Relaxed structures from a DFT study of a proton bound to O at the 180° domain wall on (010) in polar orthorhombic (Pca21) HfO2

They can include metastable forms and reference structures, such as a clean host or a free molecule. Learned potentials proposed many of the starting structures, and made any amorphous part.

The defect with the wall at one place (HHf72O144, charge +1), relaxed in r2SCAN+rVV10:
217
Lattice="5.0433 5.2312 0 -5.0433 5.2312 0 -0.0006 0.0002 45.3435" pbc="T T T"
O -1.311 1.552 0.001
O 1.222 3.775 0.003
O -1.298 4.084 0.014
O 3.745 4.084 0.014
O -3.835 6.307 0.006
O 1.208 6.307 0.006
O -1.311 6.783 0.001
O 1.222 9.006 0.003
Hf 0.027 2.535 1.21
Hf -2.49 5.332 1.212
Hf 2.553 5.332 1.212
Hf 0.027 7.766 1.21
O 1.758 1.906 2.237
O -0.765 5.969 2.239
O 4.278 5.969 2.239
O 1.758 7.137 2.237
O -0.825 3.382 2.839
O -3.348 4.492 2.839
O 1.696 4.492 2.839
O -0.825 8.614 2.839
Hf -2.562 2.781 3.875
Hf 2.481 2.782 3.875
Hf -0.041 5.093 3.877
Hf -0.041 10.324 3.877
O -1.292 1.425 4.874
O -3.814 6.452 4.873
O 1.229 6.452 4.873
O -1.293 6.656 4.873
O 1.242 3.843 5.252
O -1.28 4.034 5.252
O 3.763 4.034 5.253
O 1.242 9.075 5.252
Hf -0.025 2.468 6.216
Hf -2.546 5.412 6.215
Hf 2.497 5.411 6.216
Hf -0.025 7.699 6.216
O 1.799 1.939 7.217
O -0.723 5.941 7.217
O 4.321 5.941 7.217
O 1.8 7.171 7.217
O -0.715 3.321 7.935
O -3.238 4.56 7.934
O 1.807 4.561 7.935
O -0.714 8.551 7.936
Hf -2.544 2.807 8.893
Hf 2.5 2.802 8.895
Hf -0.023 5.08 8.895
Hf -0.02 10.31 8.894
O -1.289 1.407 9.881
O -3.81 6.475 9.881
O 1.232 6.482 9.88
O -1.29 6.637 9.883
O 1.25 3.863 10.289
O -1.273 4.026 10.288
O 3.772 4.026 10.289
O 1.251 9.092 10.294
Hf -0.019 2.467 11.221
Hf -2.542 5.419 11.229
Hf 2.504 5.426 11.213
Hf -0.021 7.697 11.224
O 1.822 1.951 12.22
O -0.704 5.94 12.228
O 4.331 5.946 12.235
O 1.812 7.175 12.236
O -0.691 3.315 12.953
O -3.213 4.571 12.976
O 1.835 4.576 12.954
O -0.689 8.553 12.959
Hf -2.527 2.803 13.913
Hf 2.508 2.826 13.895
Hf 0.013 5.077 13.894
Hf -0.02 10.313 13.908
O -1.276 1.413 14.921
O -3.802 6.503 14.862
O 1.243 6.488 14.913
O -1.275 6.643 14.878
O 1.263 3.861 15.311
O -1.248 4.031 15.285
O 3.779 4.03 15.307
O 1.266 9.114 15.346
Hf -2.504 5.456 16.115
Hf -0.009 2.468 16.268
Hf 2.508 5.421 16.256
Hf -0.02 7.698 16.264
O 1.829 1.906 17.245
O -0.722 5.936 17.25
O 4.318 5.944 17.285
O 1.795 7.205 17.278
O -0.709 3.3 17.975
O -3.155 4.617 17.992
O 1.83 4.555 17.972
O -0.694 8.562 17.974
H -2.832 5.337 18.565
Hf -0.008 5.059 18.947
Hf -2.52 2.7 19.004
Hf 2.496 2.788 18.953
Hf -0.133 10.298 19.009
O -3.785 6.381 19.893
O -1.281 6.628 19.917
O -1.276 1.385 19.972
O 1.252 6.403 19.96
O 1.213 3.783 20.302
O -1.31 4.023 20.294
O 3.715 4.013 20.334
O 1.207 9.017 20.259
Hf -2.567 5.35 21.346
Hf -0.053 7.678 21.323
Hf -0.039 2.462 21.353
Hf 2.451 5.35 21.369
O 1.688 1.842 22.336
O -0.838 5.959 22.346
O 4.2 5.965 22.36
O 1.675 7.073 22.36
O -0.821 3.331 22.942
O -3.344 4.468 22.936
O -0.818 8.552 22.942
O 1.69 4.464 22.955
Hf -2.537 2.678 24.013
Hf 2.508 2.678 24.01
Hf -0.02 5.126 24.015
Hf -0.015 10.344 24.004
O -3.809 6.349 25.145
O -1.292 1.451 25.169
O 1.144 3.656 25.195
O -1.38 4.148 25.188
O 3.663 4.143 25.186
O 1.231 6.352 25.161
O -1.29 6.683 25.166
O 1.146 8.887 25.192
Hf -0.176 2.691 26.445
Hf -2.695 5.125 26.441
Hf 2.353 5.121 26.442
Hf -0.173 7.921 26.445
O -1.884 3.341 27.434
O 3.162 3.339 27.434
O 0.638 4.482 27.433
O 0.635 9.713 27.429
O 0.762 1.816 27.992
O -1.762 6.002 27.994
O 3.28 6.003 27.996
O 0.759 7.051 27.998
Hf -0.065 0.139 29.098
Hf -0.064 5.37 29.098
Hf -2.586 7.682 29.099
Hf 2.457 7.682 29.1
O 1.171 3.8 30.056
O -1.351 4.022 30.057
O 3.692 4.022 30.057
O 1.171 9.033 30.056
O -1.33 1.392 30.429
O -3.852 6.431 30.428
O 1.191 6.431 30.43
O -1.33 6.623 30.429
Hf -0.08 2.77 31.441
Hf -2.601 5.055 31.442
Hf 2.442 5.055 31.442
Hf -0.08 8.001 31.441
O -1.902 3.294 32.4
O 3.141 3.294 32.401
O 0.619 4.532 32.401
O 0.619 9.764 32.4
O 0.641 1.909 33.113
O -1.882 5.919 33.113
O 3.161 5.919 33.113
O 0.64 7.141 33.114
Hf -0.059 0.159 34.118
Hf -0.059 5.391 34.118
Hf -2.581 7.67 34.119
Hf 2.462 7.67 34.119
O 1.195 3.831 35.066
O -1.327 4 35.065
O 3.716 4 35.065
O 1.195 9.063 35.065
O -1.317 1.382 35.469
O -3.839 6.449 35.469
O 1.205 6.449 35.469
O -1.317 6.614 35.469
Hf -0.059 2.778 36.447
Hf -2.58 5.055 36.448
Hf 2.463 5.055 36.448
Hf -0.059 8.009 36.447
O -1.885 3.3 37.419
O 3.158 3.3 37.419
O 0.636 4.535 37.419
O 0.636 9.766 37.419
O 0.637 1.918 38.136
O -1.885 5.918 38.136
O 3.159 5.918 38.136
O 0.637 7.149 38.136
Hf -0.061 0.16 39.125
Hf -0.061 5.391 39.125
Hf -2.583 7.678 39.126
Hf 2.461 7.678 39.126
O 1.199 3.825 40.102
O -1.323 4.015 40.102
O 3.72 4.015 40.102
O 1.199 9.056 40.102
O -1.319 1.408 40.479
O -3.841 6.432 40.479
O 1.202 6.432 40.479
O -1.319 6.639 40.479
Hf -0.045 2.765 41.464
Hf -2.567 5.077 41.466
Hf 2.477 5.077 41.466
Hf -0.045 7.997 41.464
O -1.774 3.373 42.519
O -4.296 4.469 42.519
O 0.747 4.469 42.519
O -1.774 8.604 42.519
O 0.672 1.888 43.112
O -1.851 5.954 43.114
O 3.192 5.954 43.114
O 0.672 7.119 43.112
Hf 2.394 2.527 44.128
Hf -0.123 5.324 44.13
Hf 4.92 5.324 44.13
Hf 2.394 7.758 44.128

The defect with the wall at one place (HHf72O144, charge +1), relaxed in r2SCAN+rVV10:
217
Lattice="5.0433 5.2312 0 -5.0433 5.2312 0 -0.0006 0.0002 45.3435" pbc="T T T"
O -1.322 1.552 0.002
O 1.213 3.775 0.005
O -1.307 4.085 0.014
O 3.736 4.085 0.014
O -3.846 6.307 0.006
O 1.198 6.307 0.006
O -1.322 6.784 0.002
O 1.213 9.006 0.005
Hf 0.018 2.535 1.209
Hf -2.5 5.332 1.21
Hf 2.543 5.332 1.21
Hf 0.018 7.766 1.209
O 1.747 1.905 2.237
O -0.776 5.968 2.239
O 4.268 5.968 2.239
O 1.747 7.136 2.237
O -0.833 3.381 2.839
O -3.356 4.491 2.839
O 1.687 4.491 2.839
O -0.833 8.613 2.839
Hf -2.57 2.781 3.874
Hf 2.473 2.781 3.874
Hf -0.049 5.092 3.876
Hf -0.049 10.324 3.876
O -1.3 1.424 4.874
O -3.822 6.452 4.873
O 1.221 6.451 4.874
O -1.3 6.655 4.873
O 1.235 3.843 5.252
O -1.287 4.033 5.252
O 3.756 4.033 5.253
O 1.235 9.074 5.252
Hf -0.032 2.467 6.215
Hf -2.553 5.411 6.214
Hf 2.49 5.411 6.215
Hf -0.032 7.698 6.215
O 1.793 1.938 7.218
O -0.729 5.941 7.217
O 4.314 5.941 7.218
O 1.794 7.17 7.217
O -0.719 3.321 7.934
O -3.242 4.559 7.934
O 1.802 4.56 7.935
O -0.719 8.551 7.936
Hf -2.547 2.806 8.892
Hf 2.497 2.802 8.893
Hf -0.026 5.08 8.893
Hf -0.024 10.31 8.893
O -1.291 1.407 9.881
O -3.813 6.474 9.881
O 1.23 6.481 9.88
O -1.292 6.637 9.883
O 1.248 3.863 10.289
O -1.274 4.025 10.288
O 3.77 4.025 10.289
O 1.249 9.091 10.294
Hf -0.02 2.466 11.219
Hf -2.542 5.418 11.228
Hf 2.503 5.426 11.211
Hf -0.022 7.696 11.223
O 1.822 1.95 12.22
O -0.703 5.939 12.227
O 4.332 5.945 12.234
O 1.813 7.175 12.236
O -0.688 3.315 12.953
O -3.21 4.571 12.976
O 1.838 4.575 12.954
O -0.686 8.552 12.959
Hf -2.524 2.802 13.911
Hf 2.511 2.825 13.894
Hf 0.016 5.076 13.894
Hf -0.017 10.312 13.907
O -1.271 1.411 14.92
O -3.797 6.503 14.861
O 1.248 6.488 14.912
O -1.27 6.642 14.875
O 1.269 3.862 15.312
O -1.242 4.027 15.286
O 3.784 4.028 15.309
O 1.271 9.115 15.345
Hf -2.496 5.457 16.113
Hf -0.001 2.465 16.266
Hf 2.516 5.422 16.255
Hf -0.012 7.696 16.262
O -0.705 5.929 17.242
O -3.199 7.141 17.241
O 4.336 5.937 17.279
O 1.812 7.212 17.271
O -0.697 3.296 17.979
O -3.144 4.622 17.994
O 1.842 4.559 17.977
O -0.682 8.556 17.98
H -2.828 5.352 18.558
Hf -0.005 5.053 18.948
Hf -2.517 2.707 19.004
Hf 2.499 2.794 18.955
Hf -0.127 10.291 19.01
O -3.785 6.399 19.878
O 1.254 6.418 19.94
O -1.28 6.612 19.897
O -1.277 1.373 19.951
O 1.222 3.806 20.313
O -1.301 4.002 20.306
O 3.724 3.991 20.344
O 1.216 9.041 20.269
Hf -0.018 2.441 21.337
Hf -2.544 5.372 21.335
Hf -0.033 7.659 21.309
Hf 2.472 5.372 21.354
O 1.792 1.904 22.266
O -0.731 5.902 22.273
O 4.311 5.904 22.281
O 1.784 7.139 22.281
O -0.756 3.299 22.979
O -3.276 4.506 22.98
O 1.758 4.502 22.995
O -0.753 8.523 22.98
Hf -2.57 2.753 24.011
Hf 2.478 2.751 24.009
Hf -0.052 5.051 24.013
Hf -0.048 10.275 24.003
O -1.294 1.384 24.956
O -3.814 6.417 24.951
O 1.228 6.417 24.957
O -1.292 6.615 24.958
O 1.201 3.798 25.334
O -1.321 4.003 25.332
O 3.722 4.001 25.331
O 1.202 9.03 25.332
Hf -0.06 2.442 26.351
Hf -2.583 5.361 26.351
Hf 2.462 5.359 26.351
Hf -0.059 7.674 26.354
O 1.687 1.848 27.364
O -0.837 5.955 27.365
O 4.208 5.953 27.364
O 1.687 7.079 27.366
O -0.796 3.318 27.972
O -3.32 4.483 27.971
O 1.725 4.484 27.972
O -0.797 8.55 27.973
Hf -2.526 2.687 29.019
Hf 2.516 2.687 29.019
Hf -0.001 5.123 29.017
Hf -0.002 10.354 29.018
O -1.3 1.451 30.192
O 1.166 3.668 30.211
O -1.357 4.149 30.206
O 3.686 4.148 30.207
O -3.82 6.365 30.181
O 1.223 6.365 30.183
O -1.3 6.683 30.193
O 1.166 8.899 30.211
Hf -0.16 2.695 31.448
Hf -2.677 5.13 31.445
Hf 2.366 5.13 31.445
Hf -0.16 7.926 31.448
O -1.873 3.341 32.448
O 3.171 3.341 32.449
O 0.648 4.493 32.446
O 0.648 9.724 32.446
O 0.753 1.834 33.022
O -1.77 5.999 33.021
O 3.273 5.999 33.021
O 0.752 7.066 33.022
Hf -0.06 0.145 34.104
Hf -0.06 5.376 34.105
Hf -2.582 7.689 34.107
Hf 2.461 7.689 34.107
O 1.18 3.809 35.076
O -1.342 4.027 35.076
O 3.701 4.027 35.076
O 1.18 9.04 35.076
O -1.33 1.4 35.448
O -3.852 6.436 35.447
O 1.191 6.436 35.448
O -1.33 6.631 35.448
Hf -0.074 2.774 36.448
Hf -2.596 5.063 36.448
Hf 2.448 5.063 36.449
Hf -0.074 8.006 36.448
O -1.889 3.307 37.425
O 3.154 3.307 37.425
O 0.632 4.532 37.425
O 0.632 9.763 37.425
O 0.639 1.914 38.127
O -1.883 5.926 38.128
O 3.161 5.927 38.128
O 0.639 7.145 38.127
Hf -0.069 0.16 39.123
Hf -0.069 5.391 39.123
Hf -2.591 7.682 39.124
Hf 2.452 7.682 39.123
O 1.19 3.824 40.103
O -1.332 4.019 40.104
O 3.711 4.019 40.104
O 1.19 9.056 40.103
O -1.329 1.412 40.478
O -3.851 6.432 40.477
O 1.192 6.432 40.477
O -1.329 6.643 40.478
Hf -0.055 2.767 41.464
Hf -2.577 5.079 41.466
Hf 2.467 5.079 41.466
Hf -0.055 7.998 41.464
O -1.781 3.376 42.52
O -4.304 4.47 42.521
O 0.739 4.47 42.521
O -1.781 8.607 42.52
O 0.663 1.889 43.111
O -1.86 5.957 43.113
O 3.184 5.957 43.113
O 0.663 7.12 43.111
Hf 2.384 2.528 44.127
Hf -0.134 5.325 44.129
Hf 4.91 5.325 44.129
Hf 2.384 7.76 44.127
